Relaxed structures: amorphous SiO2/HfO2 with an oxide layer of 50% Eu and 50% Lu

Each slab has the added oxide between SiO2 below and HfO2 above. Learned potentials melted, quenched and relaxed it. DFT then relaxed only its middle, for up to 12 steps.

A slab (Eu4Hf24Lu4O108Si24), relaxed in r2SCAN:
164
Lattice="10.5 0 0 0 10.5 0 0 0 29" pbc="T T F"
O 4.413 2.258 5.215
O 3.94 5.146 5.265
O 2.058 3.404 5.403
O 4.41 7.723 5.519
O 5.436 10.142 5.606
O 2.868 0.084 5.675
Si 3.628 3.621 5.748
O 1.858 6.798 5.674
O 9.622 7.086 5.723
O 0.536 1.276 5.912
O 7.02 7.79 5.88
Si 4.308 0.776 5.963
Si 3.434 6.524 6
O 0.703 9.109 6.093
O 10.113 3.799 6.244
Si 5.616 8.594 6.17
Si 0.883 2.815 6.332
O 7.891 5.193 6.353
Si 0.564 7.515 6.351
Si 1.424 10.497 6.412
Si 8.194 6.815 6.474
Si 8.693 3.921 7.017
O 8.135 2.381 7.065
O 3.928 3.719 7.337
O 4.317 1.161 7.555
O 3.536 6.479 7.61
O 1.507 2.741 7.849
O 5.439 8.671 7.786
O 0.491 7.145 7.947
O 1.609 0.13 8.034
O 6.822 0.281 8.083
O 8.406 7.182 8.055
Si 7.302 1.797 8.349
Si 4.563 2.6 8.292
O 6.127 2.892 8.39
O 8.848 4.271 8.578
Si 1.221 1.483 8.836
Si 6.03 9.64 8.937
Si 9.74 7.282 8.993
Si 3.66 6.4 9.228
O 10.161 1.392 9.252
O 4.968 5.535 9.721
O 9.893 8.671 9.749
O 3.982 2.756 9.773
O 3.844 7.879 9.831
O 4.784 10.251 9.815
O 7.835 1.813 9.896
O 2.332 5.734 9.928
O 6.884 8.812 10.039
Si 8.872 4.76 10.091
O 9.729 6.107 10.126
O 1.866 1.519 10.312
Si 9.303 1.976 10.514
O 7.373 4.903 10.538
Si 3.955 9.194 10.773
Si 3.053 2.424 11.039
O 9.567 3.538 10.966
Si 5.918 5.37 11.03
Eu 0.456 9.777 11.186
O 2.554 9.561 11.364
Si 2.302 5.387 11.532
O 2.294 3.749 11.649
Si 6.533 8.398 11.573
O 6.218 6.811 11.745
O 9.711 1.16 11.845
O 5.023 8.927 12.027
O 5.542 4.331 12.207
O 3.551 6.101 12.203
O 3.677 1.64 12.253
O 0.99 5.903 12.379
O 7.643 8.883 12.576
O 0.31 8.47 12.963
Si 0.853 7.037 13.548
Lu 9.689 2.376 13.656
O 7.67 2.658 13.904
Eu 4.544 6.96 13.882
Hf 6.277 4.1 14.029
O 7.372 5.733 14.049
Eu 3.12 1.795 14.328
Eu 8.917 8.812 14.255
O 2.238 7.196 14.409
O 10.11 6.679 14.552
O 0.903 1.588 14.66
O 9.042 0.596 14.771
O 4.777 5.076 15.058
O 5.232 2.504 15.155
O 9.964 4.012 15.455
O 3.521 0.143 15.637
Hf 8.603 5.759 15.585
O 6.303 10.165 15.568
Lu 7.202 1.624 15.729
O 2.682 3.558 15.877
O 4.382 8.251 15.892
O 8.018 7.736 15.953
O 7.25 4.087 16.112
O 0.654 9.247 16.137
Si 4.793 9.819 16.14
Hf 0.025 0.546 16.177
Lu 2.232 7.856 16.434
Hf 4.552 3.68 16.672
Hf 0.985 3.917 16.743
O 1.345 5.924 17.122
O 8.631 0.623 17.267
O 0.885 1.883 17.42
Lu 7.383 9.138 17.445
O 8.581 5.714 17.655
O 5.12 10.142 17.742
O 6.116 2.473 17.767
O 5.291 5.167 17.817
Hf 7.257 4.256 18.15
O 3.644 2.501 18.253
O 3.16 7.397 18.413
O 9.03 8.682 18.653
O 8.692 3.08 18.786
O 1.399 3.924 18.798
O 6.551 7.762 18.753
Hf 5.036 1.168 19.04
Hf 1.732 5.941 19.132
Hf 4.947 6.65 19.131
Hf 8.752 1.231 19.224
Hf 1.827 1.94 19.245
Hf 8.57 6.953 19.294
O 6.919 0.471 19.682
O 0.102 0.74 19.706
O 3.26 0.53 19.751
O 6.94 5.487 19.777
O 10.345 6.005 19.769
O 3.495 5.361 19.855
O 1.655 1.661 21.373
O 5.156 1.659 21.37
O 8.657 1.659 21.371
O 1.655 6.912 21.38
O 5.155 6.91 21.375
O 8.66 6.909 21.378
O 1.658 4.386 21.573
O 5.156 4.385 21.571
O 8.659 4.384 21.57
O 1.658 9.634 21.57
O 5.158 9.633 21.567
O 8.662 9.633 21.57
Hf 3.408 0.249 21.855
Hf 6.91 0.247 21.855
Hf 10.409 0.249 21.857
Hf 3.407 5.5 21.863
Hf 6.909 5.498 21.861
Hf 10.408 5.5 21.864
Hf 1.657 2.912 22.959
Hf 5.157 2.91 22.956
Hf 8.658 2.91 22.957
Hf 1.658 8.165 22.963
Hf 5.158 8.163 22.959
Hf 8.66 8.162 22.961
O 3.41 1.618 23.326
O 6.908 1.618 23.324
O 10.405 1.617 23.329
O 3.413 6.869 23.335
O 6.905 6.87 23.33
O 10.406 6.867 23.339
O 3.406 4.058 23.386
O 6.908 4.058 23.384
O 10.408 4.057 23.387
O 3.407 9.311 23.383
O 6.91 9.31 23.382
O 10.41 9.309 23.386

A slab (Eu4Hf24Lu4O108Si24), relaxed in r2SCAN:
164
Lattice="10.5 0 0 0 10.5 0 0 0 29" pbc="T T F"
O 0.461 9.756 5.085
O 0.655 1.933 5.19
O 9.621 7.134 5.28
O 3.019 0.403 5.517
O 9.746 4.379 5.584
Si 1.363 0.512 5.694
Si 9.87 8.713 5.778
O 8.379 9.39 5.768
Si 10.28 2.947 6.175
Si 9.252 5.818 6.228
O 5.738 10.232 6.197
O 7.651 5.815 6.633
O 3.642 8.702 6.636
Si 4.124 10.233 6.575
O 8.962 2.128 6.713
O 4.944 6.432 6.711
Si 7.14 9.61 6.825
O 2.16 6.698 7.174
O 0.056 8.493 7.231
O 1.25 0.537 7.31
Si 3.674 7.267 7.346
Si 6.43 6.566 7.426
O 0.745 3.134 7.49
O 6.796 8.162 7.489
O 10.139 5.967 7.584
Si 0.728 7.141 7.827
O 7.773 0.113 7.939
O 4.055 0.388 8.068
Si 8.644 1.46 8.165
Si 0.999 1.764 8.347
O 6.143 5.999 8.947
O 3.961 7.389 8.941
O 10.067 1.341 9.006
O 7.718 2.336 9.152
Si 3.677 1.171 9.429
O 2.204 1.94 9.377
O 0.932 7.354 9.407
O 4.725 2.35 9.734
Si 4.859 6.364 9.856
O 9.224 4.253 10.138
O 4.169 4.927 10.201
Si 8.012 3.276 10.453
O 3.562 0.073 10.564
Si 4.999 3.601 10.726
O 6.568 3.94 10.809
Si 0.744 7.64 10.998
O 5.294 7.066 11.225
O 9.678 8.09 11.242
Eu 0.468 4.24 11.405
O 1.852 8.755 11.441
O 8.445 2.404 11.802
O 1.07 6.306 11.838
Si 3.009 9.83 11.889
O 4.465 3.227 12.193
O 7.123 8.801 12.169
Si 5.64 8.128 12.365
Si 8.605 8.041 12.5
O 4.411 9.183 12.477
O 2.305 0.282 12.949
O 8.084 6.538 12.854
O 9.716 4.693 13.049
O 2.119 3.987 13.124
Si 8.297 2.121 13.399
Si 3.704 3.966 13.42
O 4.201 5.536 13.576
O 9.341 8.843 13.687
O 6.946 1.388 13.846
O 9.671 1.409 13.946
O 5.707 7.583 13.921
Si 8.382 5.271 13.965
Lu 0.657 10.286 14.075
Eu 0.901 5.606 14.339
O 8.268 3.47 14.424
O 6.699 5.2 14.545
Si 5.351 6.117 14.605
O 4.13 3.281 14.827
Eu 6.336 9.951 14.912
O 9.219 6.051 15.145
O 1.188 8.534 15.082
O 0.762 3.699 15.589
Lu 6.39 2.865 15.728
O 1.049 0.961 15.876
Hf 9.961 2.273 15.899
O 5.344 1.093 16.045
Eu 9.656 8.121 16.002
O 4.477 9.243 15.966
O 4.71 6.279 16.073
O 8.252 9.863 16.052
Lu 2.598 2.786 16.196
O 1.513 6.19 16.3
Lu 2.898 7.921 16.251
O 8.148 2 16.724
O 5.903 3.797 17.582
Hf 4.648 10.455 17.605
O 2.986 4.251 17.744
O 6.444 9.229 17.667
O 2.67 9.475 17.779
O 3.032 1.561 17.906
O 0.052 2.203 17.867
Hf 7.976 0.186 17.956
O 10.305 7.366 17.973
O 10.001 9.989 18.015
Hf 4.753 5.447 18.17
O 6.845 6.287 18.221
O 3.064 6.855 18.157
Hf 1.241 0.448 18.315
O 9.588 4.963 18.275
Hf 1.156 5.764 18.25
O 6.244 1.1 18.407
Si 8.174 5.575 18.92
Hf 6.423 8.187 19.416
Hf 6.272 2.782 19.451
Hf 2.988 2.991 19.527
Hf 9.873 3.147 19.52
O 4.698 9.358 19.46
O 1.197 4.18 19.581
Hf 2.968 8.301 19.575
Hf 10.031 8.489 19.573
O 8.13 9.323 19.585
O 4.668 4.206 19.732
O 7.865 4.187 19.706
O 8.374 1.69 19.786
O 1.275 9.513 19.826
O 4.839 6.858 19.893
O 1.273 1.652 19.977
O 8.45 6.811 19.972
O 1.247 6.933 19.983
O 4.579 1.739 20.066
O 2.988 2.816 21.616
O 6.49 2.817 21.617
O 9.991 2.815 21.619
O 2.991 8.066 21.614
O 6.494 8.068 21.613
O 9.994 8.068 21.613
O 2.99 0.289 21.809
O 6.493 0.291 21.811
O 9.99 0.288 21.813
O 2.991 5.54 21.812
O 6.489 5.539 21.811
O 9.988 5.54 21.813
Hf 1.24 1.403 22.101
Hf 4.741 1.404 22.099
Hf 8.242 1.405 22.102
Hf 1.24 6.653 22.097
Hf 4.74 6.655 22.098
Hf 8.238 6.653 22.099
Hf 2.99 4.067 23.201
Hf 6.488 4.067 23.201
Hf 9.989 4.067 23.203
Hf 2.99 9.317 23.199
Hf 6.491 9.318 23.199
Hf 9.991 9.315 23.2
O 1.24 2.771 23.574
O 4.74 2.771 23.571
O 8.242 2.772 23.574
O 1.24 5.213 23.624
O 4.74 5.213 23.626
O 8.236 5.213 23.627
O 1.24 8.022 23.568
O 4.743 8.023 23.569
O 8.241 8.022 23.57
O 1.241 10.463 23.627
O 4.74 10.463 23.623
O 8.24 10.464 23.628

A slab (Eu4Hf24Lu4O108Si24), relaxed in r2SCAN:
164
Lattice="10.5 0 0 0 10.5 0 0 0 29" pbc="T T F"
O 3.448 8.718 5.114
O 6.03 9.548 5.244
O 0.634 7.739 5.269
O 8.596 8.468 5.602
O 4.009 0.845 5.71
Si 2.166 7.961 5.84
Si 4.506 9.771 5.825
O 7.993 0.663 5.875
O 9.42 3.087 5.994
Si 7.485 9.611 6.016
O 9.349 5.873 6.085
O 2.666 6.396 6.066
O 3.148 3.468 6.178
Si 9.773 7.464 6.158
O 10.472 0.589 6.26
Si 9.185 1.55 6.553
Si 3.411 1.947 6.773
Si 9.834 4.478 6.799
Si 2.521 4.906 6.774
O 0.948 4.583 6.948
O 1.863 9.152 6.954
Si 1.078 0.036 7.315
O 2.069 1.305 7.431
O 4.611 9.432 7.423
O 7.209 9.273 7.579
O 10.144 7.732 7.735
O 4.399 2.02 8.07
O 3.348 5.159 8.131
O 8.902 1.745 8.153
O 9.188 4.302 8.288
Si 5.838 8.989 8.377
O 0.243 10.16 8.655
O 5.655 7.423 8.766
Si 10.197 8.681 9.048
Si 9.178 2.924 9.224
Si 4.075 2.234 9.647
O 8.721 8.681 9.72
O 2.533 1.838 9.78
Si 3.514 5.079 9.788
O 5.718 9.789 9.768
O 0.116 2.608 9.927
O 4.401 3.744 10.06
O 6.986 5.576 10.234
Si 5.902 6.709 10.204
O 0.806 8.282 10.172
O 3.1 9.676 10.301
O 8.18 3.063 10.462
O 4.361 6.263 10.512
O 2.125 4.938 10.628
O 4.82 1.308 10.77
Si 1.281 1.875 10.763
Si 4.559 10.181 10.841
Si 1.686 9.361 11.041
O 0.866 0.333 11.211
Si 8.07 8.503 11.197
O 6.51 7.871 11.289
Eu 8.7 5.278 11.567
O 1.828 2.699 12.048
O 7.957 9.936 11.978
O 8.95 7.495 12.068
Si 1.764 4.363 12.15
Eu 7.567 1.974 12.374
O 0.156 4.49 12.416
O 4.626 9.644 12.354
O 1.729 8.876 12.559
O 8.173 3.968 13.21
O 2.612 4.992 13.335
Eu 10.011 9.89 13.39
O 9.459 1.637 13.464
Lu 6.369 9.115 13.507
O 6.19 0.836 13.751
Hf 9.921 3.478 14.198
Eu 3.2 9.288 14.197
O 10.151 8.039 14.591
O 7.968 9.508 14.709
O 1.287 0.008 14.773
O 10.443 5.481 14.883
O 1.285 3.085 15.063
O 5.079 8.325 15.054
O 4.101 1.286 15.176
Si 5.748 1.57 15.152
O 6.209 3.138 15.16
Lu 2.037 5.31 15.339
O 7.985 6.161 15.303
Si 9.52 6.739 15.361
O 2.572 7.516 15.625
Hf 2.218 1.517 15.944
O 8.973 3.565 16.053
Si 7.79 10.017 16.23
O 6.678 0.768 16.292
Hf 7.162 4.603 16.282
Lu 0.851 8.869 16.251
O 3.785 5.032 16.623
O 9.361 10.407 16.582
Hf 4.438 7.386 16.834
O 9.929 7.248 16.868
O 2.589 10.14 16.873
O 7.278 8.91 17.288
O 3.152 2.522 17.439
O 5.985 6.123 17.357
O 0.997 5.091 17.503
O 0.683 2.092 17.625
O 5.646 3.303 17.706
Si 4.079 3.839 17.709
Hf 9.97 3.848 17.883
O 4.711 8.987 18.027
O 8.168 4.862 18.118
O 0.716 9.421 18.313
O 2.881 7.259 18.353
Hf 9.837 0.631 18.455
O 8.623 2.286 18.68
Lu 9.598 8.069 18.743
Hf 2.82 9.456 18.751
O 3.336 4.205 19.163
Hf 6.6 9.105 19.214
O 8.524 9.965 19.247
Hf 6.742 2.308 19.308
Hf 1.845 5.763 19.253
Hf 6.725 5.887 19.335
Hf 2.032 2.251 19.384
O 3.198 0.694 19.485
O 7.899 7.41 19.543
O 5.996 0.533 19.737
O 0.573 3.947 19.736
O 0.534 7.123 19.848
O 0.586 0.9 19.926
O 5.513 7.418 19.87
O 6.07 4.042 19.967
O 7.066 2.241 21.481
O 1.816 2.251 21.48
O 1.818 5.74 21.474
O 7.068 5.743 21.478
O 1.818 9.243 21.479
O 7.069 9.237 21.48
O 4.541 2.241 21.673
O 9.789 2.246 21.671
O 4.543 5.741 21.671
O 9.792 5.743 21.668
O 4.542 9.24 21.671
O 9.794 9.246 21.673
Hf 0.406 0.496 21.963
Hf 5.657 0.49 21.964
Hf 0.409 3.995 21.961
Hf 5.658 3.992 21.963
Hf 0.409 7.492 21.959
Hf 5.661 7.49 21.964
Hf 3.072 2.242 23.062
Hf 8.323 2.243 23.064
Hf 3.073 5.74 23.059
Hf 8.326 5.741 23.061
Hf 3.074 9.239 23.061
Hf 8.324 9.241 23.062
O 1.78 0.498 23.433
O 7.029 0.491 23.434
O 1.781 3.998 23.436
O 7.032 3.995 23.434
O 1.782 7.492 23.43
O 7.033 7.492 23.437
O 4.22 0.489 23.486
O 9.47 0.494 23.489
O 4.223 3.991 23.487
O 9.473 3.993 23.486
O 4.222 7.49 23.487
O 9.474 7.491 23.483

A slab (Eu4Hf24Lu4O108Si24), relaxed in r2SCAN:
164
Lattice="10.5 0 0 0 10.5 0 0 0 29" pbc="T T F"
O 0.962 0.732 5.204
O 6.463 9.793 5.15
O 8.982 10.395 5.211
O 3.79 0.089 5.432
O 8.366 7.775 5.388
O 9.45 2.54 5.452
O 7.145 3.904 5.531
Si 7.912 9.303 5.729
Si 9.97 1.032 5.811
O 9.337 5.275 5.761
O 4.889 5.607 5.834
O 4.597 8.189 5.879
Si 5.062 9.721 5.988
Si 2.286 0.317 6.068
O 4.737 3.018 6.074
Si 8.681 3.822 6.099
Si 5.747 4.28 6.266
Si 9.066 6.73 6.443
Si 4.341 6.861 6.739
O 0.046 7.358 6.773
O 1.889 9.407 6.78
O 2.49 1.681 6.941
O 2.732 6.909 7.085
Si 3.699 2.698 7.264
Si 1.471 7.931 7.337
O 9.979 0.842 7.427
O 7.829 9.237 7.363
O 5.452 10.163 7.527
O 8.748 3.639 7.719
O 8.011 6.479 7.703
O 3.157 4.156 7.804
O 6.177 4.528 7.817
O 5.326 6.929 8.049
O 0.675 4.201 8.443
Si 6.609 5.971 8.424
Si 6.807 9.943 8.418
O 4.516 2.015 8.483
O 1.387 8.245 8.939
O 7.845 0.581 9.01
Si 9.47 0.795 8.95
Si 9.714 3.718 9.019
Si 2.155 4.082 9.104
O 2.537 0.171 9.261
Si 3.512 1.424 9.644
O 9.767 2.216 9.646
O 6.142 9.337 9.783
Si 1.407 9.62 9.811
O 10.382 10.219 9.757
O 2.498 2.689 9.922
O 6.734 6.078 9.995
O 9.216 4.626 10.249
O 2.293 5.267 10.18
O 4.539 0.933 10.793
Si 5.559 10.19 11.101
Lu 5.393 6.88 11.293
O 1.84 9.344 11.34
Si 2.88 5.497 11.669
O 4.576 9.008 11.7
Si 8.777 4.388 11.815
O 4.415 4.989 11.764
O 3.101 7.123 11.758
O 6.798 0.116 11.966
O 7.287 3.745 12.032
Si 3.005 8.698 12.28
O 9.655 3.186 12.511
O 8.987 5.815 12.577
Lu 7.978 1.655 12.69
O 1.961 4.934 12.864
O 6.009 6.651 13.188
Eu 5.697 4.179 13.66
O 2.877 9.092 13.777
Si 9.261 6.463 14.062
O 6.712 2.093 14.22
O 10.473 7.487 14.164
O 9.123 0.902 14.363
Si 2.617 4.999 14.403
O 3.681 3.722 14.508
O 8.036 7.519 14.509
Eu 10.339 3.179 14.681
O 3.354 6.36 14.704
Si 6.447 7.089 14.686
Lu 9.645 9.311 15.03
O 9.141 5.191 15.099
O 1.459 4.554 15.419
O 6.452 5.586 15.383
O 5.628 8.19 15.496
Hf 7.579 1.347 15.929
Eu 2.93 8.191 15.866
O 7.809 9.802 16.101
O 0.818 9.408 16.217
O 0.903 2.082 16.32
O 8.839 2.879 16.324
O 6.345 3.077 16.493
Eu 2.906 2.961 16.562
Hf 7.701 4.606 16.659
Hf 6.33 8.98 17.385
O 2.165 7.002 17.683
O 6.581 0.831 17.751
O 3.975 1.357 17.839
O 4.383 8.518 17.755
O 7.363 7.368 17.863
O 9.263 0.879 17.968
Hf 0.004 2.56 18.032
O 4.175 4.117 17.969
O 9.464 4.564 17.997
Lu 0.346 9.823 18.211
O 10.037 7.781 18.259
Hf 5.569 2.649 18.361
O 1.519 4.046 18.361
O 6.833 4.606 18.46
Hf 0.586 6.043 18.451
O 1.326 1.317 18.902
O 2.017 9.391 19.309
O 7.076 9.408 19.318
Hf 3.297 7.85 19.385
Hf 8.003 0.673 19.526
Hf 8.465 7.882 19.494
Hf 3.115 0.653 19.557
Hf 3.128 4.54 19.625
Hf 8.292 4.197 19.707
O 7.017 2.454 19.782
O 9.575 2.651 19.981
O 1.732 6.117 19.992
O 4.314 6.111 20.036
O 9.479 9.652 20.038
O 4.119 2.62 20.077
O 9.303 6.029 20.063
O 4.322 9.601 20.127
O 3.069 0.836 21.707
O 8.322 0.842 21.693
O 3.069 4.325 21.714
O 8.322 4.337 21.693
O 3.072 7.823 21.706
O 8.324 7.835 21.69
O 0.346 0.837 21.902
O 5.592 0.837 21.89
O 0.347 4.336 21.905
O 5.594 4.335 21.896
O 0.35 7.838 21.897
O 5.595 7.834 21.887
Hf 4.474 2.585 22.192
Hf 9.731 2.588 22.185
Hf 4.477 6.083 22.192
Hf 9.732 6.088 22.181
Hf 4.479 9.584 22.184
Hf 9.734 9.587 22.182
Hf 1.814 0.833 23.294
Hf 7.063 0.838 23.276
Hf 1.812 4.332 23.298
Hf 7.066 4.338 23.278
Hf 1.814 7.833 23.291
Hf 7.065 7.837 23.273
O 8.353 2.591 23.65
O 8.354 6.091 23.645
O 8.353 9.588 23.643
O 0.662 2.585 23.722
O 3.105 2.578 23.671
O 5.914 2.587 23.712
O 0.662 6.088 23.718
O 3.104 6.082 23.666
O 5.914 6.091 23.712
O 0.663 9.585 23.719
O 3.106 9.579 23.655
O 5.914 9.587 23.705

A slab (Eu4Hf24Lu4O108Si24), relaxed in r2SCAN:
164
Lattice="10.5 0 0 0 10.5 0 0 0 29" pbc="T T F"
O 3.967 4.629 5.033
O 3.258 1.998 5.269
O 1.226 3.705 5.325
O 4.621 7.228 5.366
Si 2.859 3.557 5.628
O 6.643 5.344 5.696
Si 5.016 5.669 5.78
O 6.356 9.007 6.031
O 9.648 1.973 6.097
O 9.304 4.615 6.076
O 8.404 7.239 6.134
O 3.869 9.921 6.085
Si 10.417 3.417 6.307
Si 4.815 8.59 6.3
O 8.76 9.915 6.258
Si 3.644 0.997 6.515
Si 8.084 5.656 6.461
Si 7.81 8.662 6.663
Si 8.967 0.831 7.045
O 5.014 1.647 7.104
O 2.965 3.715 7.24
O 4.716 5.544 7.358
O 7.546 1.38 7.604
O 2.458 1.23 7.657
O 0.539 3.223 7.826
O 4.599 8.04 7.83
O 2.336 6.853 8.014
O 8.011 5.58 8.09
Si 2.073 2.758 8.192
O 9.85 0.458 8.34
Si 6.07 1.26 8.251
Si 3.93 6.607 8.256
O 7.625 8.585 8.296
O 5.637 10.237 8.619
O 10.43 6.488 8.814
O 0.984 8.976 8.905
Si 1.218 7.391 9.062
Si 9.11 5.668 9.287
O 5.745 2.215 9.486
Si 6.731 9.368 9.457
Si 10.413 10.013 9.508
O 2.275 2.783 9.793
O 4.178 6.312 9.829
O 9.566 4.273 9.982
O 9.397 9.082 10.367
O 7.223 0.065 10.533
O 0.807 0.493 10.497
O 8.556 6.477 10.537
O 6.792 8.208 10.589
O 1.562 7.362 10.659
Si 1.516 1.911 11.002
Si 8.368 7.961 11.085
Lu 4.678 2.499 11.166
O 4.028 9.381 11.172
Si 4.352 5.881 11.405
O 5.061 4.467 11.519
Si 9.918 4.146 11.58
O 0.438 2.865 11.69
O 2.769 1.407 11.86
Si 1.488 6.483 12.042
Si 6.927 0.247 12.117
O 0.231 5.477 12.117
O 2.852 5.637 12.056
Lu 2.102 9.676 12.16
O 4.966 7.106 12.32
O 6.121 1.611 12.408
Si 4.734 8.723 12.444
O 8.669 3.955 12.525
O 8.66 8.012 12.627
O 8.316 0.49 12.935
O 6.136 9.517 12.923
O 1.353 7.647 13.162
O 0.542 0.015 13.312
O 3.577 9.031 13.605
Eu 7.562 2.789 13.902
Si 9.603 0.216 13.959
Lu 9.675 7.454 14.351
O 5.57 3.528 14.568
O 9.503 1.605 14.812
O 9.219 9.455 14.919
O 2.998 1.946 15.048
Lu 2.804 7.633 15.191
O 2.978 5.411 15.317
O 7.78 7.032 15.339
Hf 3.904 3.665 15.49
Eu 6.959 9.173 15.504
O 0.723 6.724 15.558
O 4.869 8.684 15.798
O 6.35 1.157 15.905
Eu 0.904 1.945 15.954
Eu 3.968 0.166 16.11
O 7.602 3.771 16.154
O 10.392 3.977 16.174
O 2.026 9.506 16.313
Si 6.481 2.628 16.665
Hf 1.382 5.335 16.795
O 2.399 3.518 17.113
Hf 7.088 6.32 17.077
O 5.019 3.174 17.173
O 2.562 6.968 17.455
O 5.267 6.168 17.687
O 7.189 8.247 17.663
Hf 9.188 3.687 17.753
O 10.275 1.888 17.913
O 7.394 2.352 18.011
O 10.334 7.747 18.025
O 3.51 1.097 18.106
Hf 1.553 8.675 18.127
O 8.34 5.451 18.31
O 0.303 4.889 18.558
Hf 3.375 3.126 18.911
O 3.502 8.895 18.881
Hf 3.955 6.799 19.044
O 3.33 4.983 19.332
O 1.347 10.264 19.405
O 8.434 10.46 19.518
Hf 10.26 6.561 19.574
Hf 7.083 8.782 19.56
O 5.713 10.368 19.557
Hf 10.239 0.965 19.666
Hf 6.932 1.488 19.725
Hf 3.536 0.136 19.778
O 1.94 2.293 20.049
O 5.103 2.412 20.038
O 1.558 7.442 19.985
O 8.807 2.471 20.123
O 5.476 7.681 20.107
O 8.668 7.699 20.169
O 3.491 1.122 21.747
O 6.988 1.124 21.745
O 10.486 1.122 21.742
O 3.491 6.372 21.745
O 6.984 6.373 21.747
O 10.489 6.371 21.743
O 3.492 3.649 21.938
O 6.985 3.65 21.939
O 10.49 3.647 21.938
O 3.491 8.899 21.939
O 6.987 8.901 21.937
O 10.489 8.899 21.938
Hf 1.741 2.533 22.226
Hf 5.238 2.532 22.23
Hf 8.738 2.533 22.227
Hf 1.739 7.784 22.224
Hf 5.239 7.782 22.228
Hf 8.738 7.784 22.227
Hf 3.491 5.119 23.329
Hf 6.988 5.118 23.331
Hf 10.49 5.119 23.326
Hf 3.491 10.368 23.33
Hf 6.99 10.37 23.329
Hf 10.49 10.371 23.327
O 1.735 1.165 23.699
O 5.243 1.163 23.705
O 8.741 1.163 23.702
O 1.736 6.413 23.696
O 5.239 6.412 23.703
O 8.741 6.41 23.697
O 1.742 3.971 23.753
O 5.237 3.968 23.76
O 8.738 3.969 23.753
O 1.742 9.223 23.751
O 5.24 9.22 23.756
O 8.738 9.221 23.753

A slab (Eu4Hf24Lu4O108Si24), relaxed in r2SCAN:
164
Lattice="10.5 0 0 0 10.5 0 0 0 30" pbc="T T F"
O 2.502 4.258 5.488
O 5.231 5.897 5.711
O 10.445 3.09 5.907
Si 3.899 4.96 6.138
O 7.493 2.953 6.332
O 7.966 6.501 6.367
Si 1.437 3.488 6.502
O 4.702 3.563 6.466
Si 9.06 3.06 6.847
Si 6.396 6.218 6.854
O 0.376 6.528 6.88
O 3.147 6.063 7.111
O 2.119 2.193 7.166
Si 6.14 3.351 7.215
Si 9.309 6.097 7.25
O 9.16 4.525 7.492
O 5.918 7.503 7.71
O 6.425 4.864 7.792
Si 1.668 5.991 7.801
O 9.197 1.808 7.881
O 1.319 4.409 7.861
O 5.834 2.175 8.284
O 5.696 10.062 8.449
O 3.481 0.656 8.53
Si 2.323 1.757 8.718
O 9.209 6.753 8.698
Si 5.029 0.92 8.949
Si 6.169 8.598 8.87
O 7.749 8.847 9.061
O 0.892 1.212 9.24
O 1.892 6.64 9.28
Si 9.854 1.72 9.363
O 2.875 2.931 9.662
Si 8.688 7.771 9.889
O 9.735 3.089 10.224
O 5.396 8.159 10.185
O 9.042 0.619 10.262
O 5.34 1.216 10.483
O 7.235 3.901 10.646
O 5.368 5.729 10.932
Si 1.967 6.465 10.915
O 9.735 8.242 10.957
Si 3.178 3.453 11.143
O 7.599 7.065 11.114
O 2.614 4.965 11.308
Si 5.97 7.156 11.3
O 4.724 3.377 11.428
Si 8.607 3.449 11.364
Si 5.968 4.372 11.568
O 2.865 7.616 11.639
O 4.189 9.932 11.718
Si 8.455 0.512 11.767
O 0.64 6.186 11.757
Si 5.496 0.422 11.851
O 6.986 10.29 11.861
O 8.238 2.084 12.245
O 2.382 2.639 12.307
O 9.31 4.493 12.332
Si 3.866 8.534 12.523
O 1.444 0.001 12.591
O 5.304 7.731 12.677
Lu 9.387 6.969 12.812
Lu 0.845 4.322 12.863
O 9.331 10.307 12.891
O 6.404 4.488 13.081
O 5.122 1.259 13.191
Hf 3.015 0.887 13.388
Si 0.277 9.871 13.509
O 0.281 8.28 13.755
O 3.466 9.211 13.943
O 0.049 5.653 14.275
Eu 6.69 2.916 14.53
O 8.477 7.245 14.908
O 0.452 0.012 14.982
O 2.659 1.76 15.01
O 0.34 3.249 14.964
O 8.386 3.968 15.254
Si 9.862 4.538 15.33
Lu 0.184 7.462 15.824
Eu 4.386 8.666 16.001
O 4.637 6.275 16.058
Hf 0.636 1.529 16.18
O 5.488 3.367 16.199
O 2.292 7.344 16.209
Si 7.9 7.698 16.397
O 6.509 8.517 16.406
O 10.082 5.43 16.649
O 4.763 0.309 16.685
Si 3.169 6.063 16.708
Lu 3.861 2.179 16.776
O 2.414 4.641 16.776
O 9.22 8.54 16.949
O 9.699 0.906 17.283
O 2.051 0.97 17.429
O 7.742 6.4 17.458
Eu 5.832 5.093 17.762
O 3.608 6.14 18.341
O 3.847 8.728 18.435
Hf 9.303 5.151 18.529
O 0.399 3.532 18.587
O 3.889 3.463 18.576
O 7.676 3.945 18.57
O 0.663 8.768 18.599
Eu 5.675 10.164 18.651
O 0.643 6.081 18.791
Hf 9.499 10.047 18.768
O 7.649 9.233 18.928
Hf 2.272 10.058 18.936
Hf 2.151 4.737 18.985
O 6.013 1.658 19.425
O 3.701 0.665 19.721
O 5.862 6.557 19.699
O 0.739 0.538 19.762
O 8.892 1.312 19.856
O 9.025 6.491 19.992
Hf 4.023 7.437 20.102
Hf 0.223 2.364 20.219
Hf 4.248 2.469 20.242
Hf 7.507 2.745 20.162
Hf 0.566 7.501 20.218
Hf 7.44 7.739 20.23
O 2.397 6.22 20.499
O 2.209 3.366 20.592
O 2.291 8.809 20.648
O 9.281 3.778 20.701
O 5.648 8.875 20.695
O 9.427 8.895 20.686
O 5.764 3.744 20.768
O 0.507 2.46 22.325
O 4.004 2.46 22.326
O 7.506 2.463 22.324
O 0.508 7.711 22.327
O 4.005 7.711 22.328
O 7.509 7.712 22.327
O 0.512 4.988 22.522
O 4.011 4.987 22.521
O 7.512 4.989 22.519
O 0.511 10.236 22.521
O 4.01 10.236 22.521
O 7.511 10.237 22.518
Hf 2.261 3.872 22.811
Hf 5.761 3.873 22.809
Hf 9.261 3.874 22.809
Hf 2.26 9.123 22.813
Hf 5.76 9.124 22.81
Hf 9.26 9.124 22.811
Hf 0.511 1.209 23.909
Hf 4.011 1.209 23.91
Hf 7.512 1.21 23.908
Hf 0.513 6.459 23.912
Hf 4.013 6.457 23.912
Hf 7.513 6.458 23.911
O 2.261 0.061 24.335
O 5.762 0.062 24.334
O 9.261 0.062 24.335
O 2.257 2.502 24.284
O 5.758 2.503 24.28
O 9.258 2.503 24.281
O 2.264 5.31 24.336
O 5.763 5.312 24.335
O 9.262 5.312 24.335
O 2.258 7.752 24.287
O 5.758 7.753 24.283
O 9.261 7.753 24.285
